Relaxed structures from a DFT study of an O vacancy in a stack of monoclinic HfO2(010) between TiN(001) electrodes with 3.7 more O per nm²

They can include metastable forms and reference structures, such as a clean host or a free molecule. Learned potentials proposed many of the starting structures, and made any amorphous part.

A periodic cell (Hf56N60O119Ti60), relaxed in HSE06:
295
Lattice="10.59 0 0 3.6134 10.0883 0 -0.6001 1.0899 30.2853" pbc="T T T"
Ti 6.739 0.826 0.038
Ti 2.591 1.587 0.008
Ti 9.087 2.559 0.016
Ti 4.938 3.273 0.028
Ti 3.293 5.883 0.023
Ti 9.645 6.568 0.01
Ti 5.63 7.585 0.022
Ti 12.014 8.232 0.035
N 4.653 1.213 0.121
N 7.025 2.87 0.137
N 2.923 3.751 0.08
N 11.786 6.195 0.117
N 7.649 7.078 0.126
N 3.512 7.957 0.121
N 5.909 9.665 0.084
N 11.128 2.055 0.164
N 9.376 4.536 0.152
N 5.293 5.429 0.197
N 9.999 8.732 0.167
Ti 8.749 0.343 2.146
N 6.708 0.774 2.119
N 2.596 1.631 2.123
N 9.077 2.451 2.13
N 4.965 3.296 2.123
N 11.451 4.137 2.133
N 3.23 5.834 2.138
N 9.698 6.643 2.13
N 5.593 7.529 2.114
N 12.054 8.331 2.131
N 7.957 9.187 2.142
N 3.841 10.034 2.118
Ti 4.681 1.173 2.197
Ti 11.13 2.052 2.167
Ti 6.997 2.904 2.222
Ti 2.925 3.729 2.213
Ti 9.378 4.544 2.222
N 7.329 4.981 2.158
Ti 5.298 5.426 2.237
Ti 11.757 6.231 2.216
Ti 7.634 7.083 2.234
Ti 3.549 7.935 2.215
Ti 9.982 8.741 2.215
Ti 5.908 9.627 2.2
Ti 6.732 0.762 4.243
Ti 4.942 3.282 4.239
Ti 5.571 7.526 4.225
N 8.766 0.352 4.274
N 4.652 1.195 4.266
Ti 2.57 1.633 4.286
N 11.127 2.04 4.262
Ti 9.097 2.429 4.274
N 7.021 2.87 4.276
N 2.904 3.723 4.271
Ti 11.454 4.118 4.294
N 9.389 4.547 4.277
Ti 7.333 4.956 4.316
N 5.273 5.403 4.276
Ti 3.202 5.823 4.295
N 11.754 6.236 4.271
Ti 9.714 6.648 4.269
N 7.641 7.076 4.273
N 3.526 7.93 4.271
Ti 12.065 8.355 4.251
N 10.012 8.753 4.266
Ti 7.971 9.196 4.304
N 5.895 9.61 4.261
Ti 3.822 10.049 4.28
Ti 4.641 1.201 6.334
Ti 7.005 2.852 6.334
Ti 2.942 3.727 6.321
Ti 9.358 4.554 6.33
Ti 5.298 5.398 6.313
Ti 11.734 6.242 6.325
Ti 7.618 7.065 6.312
Ti 3.544 7.943 6.331
Ti 9.986 8.744 6.331
Ti 5.932 9.565 6.32
Ti 8.744 0.346 6.367
N 6.704 0.756 6.418
N 2.602 1.61 6.407
Ti 0.54 2.037 6.392
N 9.069 2.447 6.421
N 4.963 3.289 6.397
N 11.448 4.144 6.421
N 7.323 4.955 6.436
N 3.218 5.831 6.402
N 9.683 6.649 6.415
N 5.582 7.5 6.393
N 12.059 8.338 6.42
N 7.957 9.175 6.423
N 3.837 10.029 6.397
N 8.755 0.339 8.358
N 4.656 1.174 8.408
N 2.923 3.735 8.375
N 9.402 4.527 8.425
N 5.268 5.402 8.42
N 11.712 6.265 8.412
N 7.611 7.056 8.381
N 5.898 9.608 8.382
Ti 6.705 0.77 8.543
Ti 2.625 1.563 8.473
Ti 9.072 2.488 8.524
N 7.008 2.819 8.475
Ti 11.478 4.237 8.517
Ti 7.287 4.931 8.538
Ti 3.261 5.849 8.46
Ti 9.643 6.599 8.53
N 3.534 7.958 8.477
N 10.013 8.729 8.506
Ti 7.975 9.189 8.53
Ti 3.837 9.966 8.472
N 0.541 2.058 8.602
Ti 4.901 3.302 8.619
Ti 5.667 7.489 8.621
Ti 11.98 8.305 8.555
O 4.927 3.214 10.414
O 3.057 6.168 10.351
O 9.334 6.663 10.427
O 5.583 7.645 10.407
O 2.481 1.446 10.493
O 9.104 2.23 10.512
O 1.164 4.118 10.516
O 7.368 4.586 10.457
O 8.171 9.261 10.487
O 3.643 10.008 10.47
O 6.948 0.719 10.566
O 11.965 8.508 10.595
Hf 0.612 2.216 10.857
Hf 3.802 7.927 11.127
Hf 6.596 2.727 11.293
Hf 9.886 8.403 11.332
Hf 12.429 10.444 11.595
Hf 3.602 0.434 11.859
Hf 2.514 5.131 11.975
Hf 8.181 5.645 11.956
O 5.218 1.514 12.483
O 10.456 1.441 12.576
O 4.143 6.518 12.581
O 9.672 6.822 12.784
O 5.834 9.225 12.843
O 6.594 4.088 12.898
O 3.055 9.036 12.873
O 11.068 9.262 12.912
O 7.771 1.704 13.002
O 3.824 4.076 13.043
O 8.473 9.164 13.01
O 1.204 4.01 13.118
O 9.132 4.345 13.144
O 6.921 6.62 13.134
O 12.233 6.523 13.185
O 2.557 1.531 13.271
Hf 5.26 5.448 13.852
Hf 4.515 10.432 13.894
Hf 10.636 5.474 14.041
Hf 9.794 10.549 13.956
Hf 7.055 8.292 14.312
Hf 7.922 3.247 14.435
Hf 12.396 8.233 14.382
Hf 2.643 3.175 14.451
O 5.4 7.153 15.084
O 0.995 2.003 15.182
O 6.27 2.128 15.156
O 10.768 7.134 15.269
O 3.233 9.579 15.432
O 4.086 4.566 15.514
O 6.69 4.599 15.507
O 5.895 9.588 15.539
O 8.561 9.64 15.507
O 11.178 9.607 15.534
O 1.424 4.535 15.616
O 9.333 4.509 15.722
O 8.92 2.06 15.817
O 2.773 7.136 15.846
O 8.033 7.218 15.827
O 3.62 2.103 15.921
Hf 10.666 3.069 16.497
Hf 4.466 8.2 16.535
Hf 5.286 3.178 16.585
Hf 9.75 8.249 16.567
Hf 7.865 5.603 16.909
Hf 2.708 5.459 17.007
Hf 7.151 10.479 17.018
Hf 12.435 10.483 17.005
O 4.422 6.498 17.708
O 5.233 1.461 17.759
O 10.458 1.518 17.791
O 9.609 6.306 17.756
O 1.125 4.054 18.118
O 6.688 4.059 18.076
O 3.055 9.13 18.127
O 5.698 9.111 18.07
O 8.355 9.069 18.143
O 10.99 9.087 18.073
O 3.901 4.059 18.159
O 2.557 1.47 18.481
O 7.853 1.467 18.481
O 1.797 6.546 18.498
O 6.978 6.541 18.471
Hf 5.316 5.446 19.208
Hf 9.744 10.435 19.193
Hf 4.479 10.479 19.191
Hf 10.724 5.553 19.262
Hf 2.579 3.174 19.632
Hf 7.04 8.228 19.629
Hf 12.398 8.276 19.648
Hf 7.749 3.063 19.727
O 0.893 2.09 20.346
O 9.324 4.391 20.253
O 5.341 7.136 20.346
O 6.126 2.072 20.373
O 10.679 7.212 20.354
O 4.001 4.564 20.669
O 3.197 9.6 20.671
O 5.821 9.586 20.745
O 8.464 9.593 20.656
O 11.129 9.63 20.742
O 6.64 4.536 20.796
O 1.355 4.56 20.784
O 3.486 2.121 21.104
O 8.801 2.092 21.139
O 8.001 7.129 21.055
O 2.693 7.152 21.098
Hf 10.503 3.139 21.778
Hf 5.164 3.194 21.85
Hf 4.381 8.196 21.816
Hf 9.666 8.238 21.824
Hf 7.055 10.487 22.244
Hf 2.612 5.435 22.27
Hf 7.854 5.513 22.296
Hf 12.377 10.476 22.273
O 5.139 1.462 22.913
O 9.599 6.508 22.938
O -0.107 1.47 22.965
O 4.31 6.49 22.985
O 1.162 4.021 23.299
O 3.802 4.02 23.328
O 6.448 4.088 23.33
O 9.106 4.09 23.256
O 2.99 9.091 23.323
O 5.626 9.078 23.283
O 8.27 9.091 23.277
O 10.946 9.093 23.273
O 1.607 6.516 23.626
O 2.495 1.413 23.727
O 7.826 1.497 23.652
O 6.927 6.537 23.682
Hf 10.577 5.415 24.403
Hf 4.407 10.402 24.432
Hf 9.743 10.498 24.372
Hf 5.249 5.42 24.451
Hf 7.872 3.201 24.845
Hf 2.574 3.092 24.882
Hf 12.323 8.2 24.863
Hf 7.06 8.272 24.886
O 6.16 2.121 25.465
O 10.699 7.143 25.638
O 5.438 7.043 25.665
O 0.97 1.853 25.845
O 3.954 4.468 25.804
O 9.328 4.564 25.849
O 3.209 9.336 25.834
O 8.538 9.557 25.75
O 1.313 4.373 25.922
O 5.764 9.558 25.91
O 11.138 9.732 25.888
O 6.666 4.489 26.093
O 2.703 6.816 26.054
O 8.158 7.118 26.085
O 8.862 2.119 26.208
O 3.544 2.05 26.383
Hf 4.197 7.975 26.906
Hf 9.751 8.407 26.873
Hf 5.177 3.114 26.982
Hf 10.48 3.19 27.256
Hf 8.118 5.596 27.403
Hf 2.494 5.23 27.477
Hf 5.803 10.889 27.526
Hf 8.085 1.048 27.738
O 6.323 1.988 28.248
O 10.081 1.271 28.29
O 1.735 2.699 28.297
O 8.712 3.764 28.324
O 4.155 4.302 28.348
O 11.142 5.059 28.265
O 11.115 9.299 28.346
O 6.535 6.014 28.431
O 3.048 6.946 28.418
O 9.106 7.258 28.399
O 4.997 9.048 28.382
O 7.45 10.342 28.412
N 8.153 1.412 30.211
Ti 10.951 5.269 30.215
Ti 6.623 6.098 30.235
Ti 7.449 10.262 30.212
Ti 3.174 11.099 30.273

A periodic cell (Hf56N60O119Ti60), relaxed in HSE06:
295
Lattice="10.59 0 0 3.6134 10.0883 0 -0.6001 1.0899 30.2853" pbc="T T T"
N 8.755 0.34 0.043
Ti 6.761 0.849 0.01
Ti 9.131 2.56 0.002
Ti 4.948 3.255 0.014
Ti 3.317 5.903 0.003
Ti 12.014 8.251 0.012
N 4.682 1.212 0.129
N 11.148 2.061 0.143
N 7.027 2.877 0.131
N 2.942 3.75 0.107
N 11.8 6.207 0.119
N 7.664 7.087 0.123
N 3.529 7.962 0.107
N 5.912 9.66 0.121
N 9.403 4.541 0.161
N 5.307 5.437 0.191
N 10.017 8.741 0.164
N 6.73 0.785 2.108
N 2.612 1.636 2.112
N 9.094 2.464 2.114
N 4.978 3.309 2.119
N 11.469 4.148 2.122
N 3.244 5.844 2.125
N 9.716 6.648 2.121
N 5.607 7.535 2.11
N 12.073 8.336 2.115
N 7.974 9.193 2.143
N 3.849 10.042 2.102
Ti 8.777 0.349 2.194
Ti 4.678 1.191 2.209
Ti 11.145 2.063 2.195
Ti 7.034 2.907 2.217
Ti 2.924 3.746 2.208
Ti 9.408 4.562 2.221
N 7.347 4.988 2.152
Ti 5.303 5.429 2.227
Ti 11.777 6.226 2.221
Ti 7.659 7.091 2.22
Ti 3.543 7.948 2.213
Ti 10.018 8.749 2.216
Ti 5.915 9.627 2.205
Ti 9.096 2.451 4.242
Ti 4.977 3.3 4.247
Ti 5.612 7.532 4.238
Ti 12.075 8.368 4.238
N 8.781 0.367 4.267
Ti 6.728 0.779 4.265
N 4.67 1.209 4.265
Ti 2.611 1.632 4.262
N 11.148 2.049 4.265
N 7.038 2.883 4.273
N 2.928 3.735 4.26
Ti 11.468 4.137 4.292
N 9.405 4.561 4.273
Ti 7.341 4.974 4.301
N 5.295 5.414 4.273
Ti 3.25 5.841 4.277
N 11.771 6.252 4.271
Ti 9.703 6.668 4.266
N 7.657 7.09 4.264
N 3.547 7.943 4.266
N 10.024 8.77 4.273
Ti 7.974 9.205 4.292
N 5.915 9.621 4.257
Ti 3.857 10.049 4.277
Ti 8.785 0.361 6.337
Ti 4.665 1.233 6.318
Ti 0.555 2.069 6.334
Ti 7.048 2.878 6.326
Ti 2.928 3.755 6.314
Ti 9.413 4.547 6.326
Ti 5.293 5.41 6.318
Ti 11.759 6.273 6.32
Ti 7.651 7.068 6.312
Ti 3.539 7.943 6.316
Ti 10.033 8.759 6.33
Ti 5.916 9.599 6.314
N 6.728 0.782 6.419
N 2.61 1.63 6.414
N 9.103 2.462 6.425
N 4.977 3.312 6.389
N 11.467 4.167 6.425
N 7.346 4.968 6.429
N 3.235 5.856 6.42
N 9.708 6.659 6.417
N 5.606 7.515 6.385
N 12.073 8.357 6.415
N 7.976 9.197 6.414
N 3.857 10.038 6.415
N 7.644 7.069 8.349
N 8.78 0.361 8.396
N 4.66 1.206 8.395
N 0.585 2.065 8.438
N 7.045 2.848 8.403
N 2.931 3.759 8.368
N 9.427 4.535 8.439
N 5.287 5.418 8.418
N 11.739 6.293 8.428
N 3.548 7.968 8.375
N 10.01 8.757 8.429
N 5.923 9.623 8.398
Ti 6.777 0.861 8.536
Ti 2.57 1.572 8.517
Ti 11.534 4.241 8.546
Ti 7.305 4.882 8.542
Ti 3.281 5.945 8.534
Ti 9.634 6.594 8.537
Ti 8.005 9.257 8.504
Ti 3.825 9.946 8.533
Ti 9.205 2.491 8.645
Ti 4.858 3.324 8.591
Ti 5.726 7.496 8.593
Ti 11.961 8.333 8.669
O 4.813 3.242 10.391
O 3.217 6.377 10.432
O 9.261 6.638 10.43
O 5.805 7.599 10.4
O 7.023 0.958 10.522
O 2.378 1.482 10.506
O 9.462 2.246 10.539
O 1.264 4.241 10.496
O 7.314 4.492 10.467
O 8.199 9.336 10.482
O 3.599 9.813 10.504
O 11.704 8.564 10.564
Hf 0.791 2.476 11.406
Hf 6.386 2.734 11.414
Hf 4.22 8.027 11.44
Hf 9.787 8.344 11.419
Hf 12.425 10.464 11.589
Hf 7.115 10.462 11.85
Hf 2.552 5.264 11.974
Hf 8.073 5.614 11.951
O 5.063 1.49 12.518
O 10.276 1.414 12.744
O 5.639 9.17 12.745
O 4.123 6.526 12.77
O 9.55 6.802 12.815
O 2.969 9.038 12.938
O 10.978 9.272 12.905
O 7.66 1.71 12.98
O 1.131 3.939 12.97
O 6.52 4.105 12.952
O 9.078 4.295 13.049
O 8.331 9.151 13.035
O 2.299 1.588 13.091
O 3.746 4.093 13.076
O 12.148 6.504 13.176
O 6.846 6.602 13.162
Hf 5.233 5.391 13.996
Hf 10.546 5.443 14.027
Hf 4.404 10.402 14.002
Hf 9.72 10.515 14.001
Hf 7.897 3.218 14.444
Hf 7.061 8.178 14.448
Hf 12.323 8.209 14.425
Hf 2.561 3.147 14.482
O 6.218 2.11 15.137
O 0.921 2.013 15.211
O 5.381 7.113 15.171
O 10.707 7.118 15.225
O 4.032 4.524 15.549
O 3.171 9.547 15.485
O 5.848 9.569 15.499
O 8.497 9.595 15.515
O 11.126 9.603 15.521
O 1.375 4.527 15.553
O 6.68 4.545 15.562
O 9.33 4.522 15.566
O 3.582 2.041 15.839
O 8.845 2.055 15.833
O 2.719 7.102 15.844
O 8.031 7.119 15.85
Hf 10.536 3.123 16.591
Hf 5.247 3.154 16.601
Hf 4.399 8.168 16.587
Hf 9.697 8.197 16.598
Hf 2.636 5.426 17.038
Hf 7.106 10.456 17.025
Hf 12.383 10.469 17.037
Hf 7.938 5.41 17.07
O 5.183 1.439 17.733
O 4.337 6.48 17.743
O 9.629 6.473 17.747
O 10.444 1.449 17.763
O 1.154 4.034 18.088
O 6.528 4.038 18.087
O 3.011 9.078 18.137
O 5.663 9.084 18.054
O 8.308 9.077 18.148
O 10.959 9.097 18.071
O 3.845 4.029 18.154
O 2.529 1.445 18.474
O 7.833 1.462 18.484
O 6.982 6.491 18.496
O 12.289 6.488 18.489
Hf 5.284 5.419 19.202
Hf 10.56 5.426 19.196
Hf 4.443 10.457 19.185
Hf 9.743 10.479 19.197
Hf 2.568 3.151 19.629
Hf 7.879 3.177 19.634
Hf 7.037 8.203 19.624
Hf 12.328 8.196 19.629
O 0.876 2.075 20.335
O 6.156 2.111 20.316
O 5.325 7.133 20.327
O 10.615 7.15 20.323
O 9.305 4.516 20.633
O 4.007 4.544 20.671
O 3.174 9.577 20.662
O 5.814 9.577 20.73
O 8.462 9.592 20.66
O 11.112 9.592 20.744
O 1.356 4.522 20.764
O 6.656 4.545 20.764
O 3.507 2.099 21.087
O 8.832 2.092 21.08
O 2.68 7.125 21.083
O 7.979 7.138 21.08
Hf 10.521 3.141 21.79
Hf 5.212 3.165 21.791
Hf 4.373 8.191 21.779
Hf 9.676 8.206 21.789
Hf 2.617 5.41 22.232
Hf 7.919 5.451 22.238
Hf 7.07 10.465 22.212
Hf 12.383 10.481 22.222
O 5.146 1.464 22.922
O -0.116 1.458 22.974
O 4.312 6.488 22.96
O 9.616 6.505 22.96
O 1.192 4.009 23.307
O 3.827 4.016 23.313
O 6.479 4.053 23.308
O 9.148 4.069 23.329
O 2.993 9.085 23.299
O 5.634 9.062 23.26
O 8.282 9.088 23.269
O 10.955 9.08 23.276
O 7.817 1.496 23.618
O 1.629 6.496 23.621
O 2.503 1.404 23.705
O 6.954 6.499 23.662
Hf 9.755 10.481 24.334
Hf 5.271 5.424 24.381
Hf 10.591 5.412 24.395
Hf 4.42 10.392 24.394
Hf 2.604 3.095 24.83
Hf 7.903 3.195 24.815
Hf 7.086 8.231 24.833
Hf 12.352 8.189 24.819
O 6.268 2.04 25.559
O 5.465 7.017 25.649
O 10.743 7.132 25.643
O 8.566 9.53 25.735
O 1.02 1.823 25.844
O 3.996 4.462 25.79
O 3.23 9.332 25.809
O 1.35 4.345 25.922
O 9.368 4.566 25.88
O 5.792 9.517 25.88
O 11.171 9.723 25.889
O 2.757 6.816 26.025
O 8.956 2.112 26.135
O 6.699 4.462 26.087
O 8.19 7.1 26.067
O 3.608 2.041 26.337
Hf 4.245 7.993 26.874
Hf 9.764 8.377 26.855
Hf 5.216 3.13 26.957
Hf 10.505 3.163 27.226
Hf 2.548 5.257 27.411
Hf 8.116 5.576 27.371
Hf 5.913 10.878 27.438
Hf 8.032 1.015 27.557
O 9.956 1.254 28.293
O 6.363 2.003 28.27
O 1.718 2.601 28.303
O 8.747 3.784 28.325
O 4.151 4.281 28.341
O 11.216 5.048 28.262
O 11.112 9.31 28.347
O 6.544 6.004 28.429
O 3.081 6.959 28.403
O 9.122 7.236 28.393
O 5.029 9.083 28.366
O 7.51 10.349 28.42
Ti 10.971 5.265 30.16
Ti 6.63 6.101 30.23
Ti 7.486 10.267 30.222
Ti 3.171 11.099 30.219
Ti 1.963 2.663 30.281
Ti 9.07 7.649 30.277
Ti 5.045 8.699 30.279
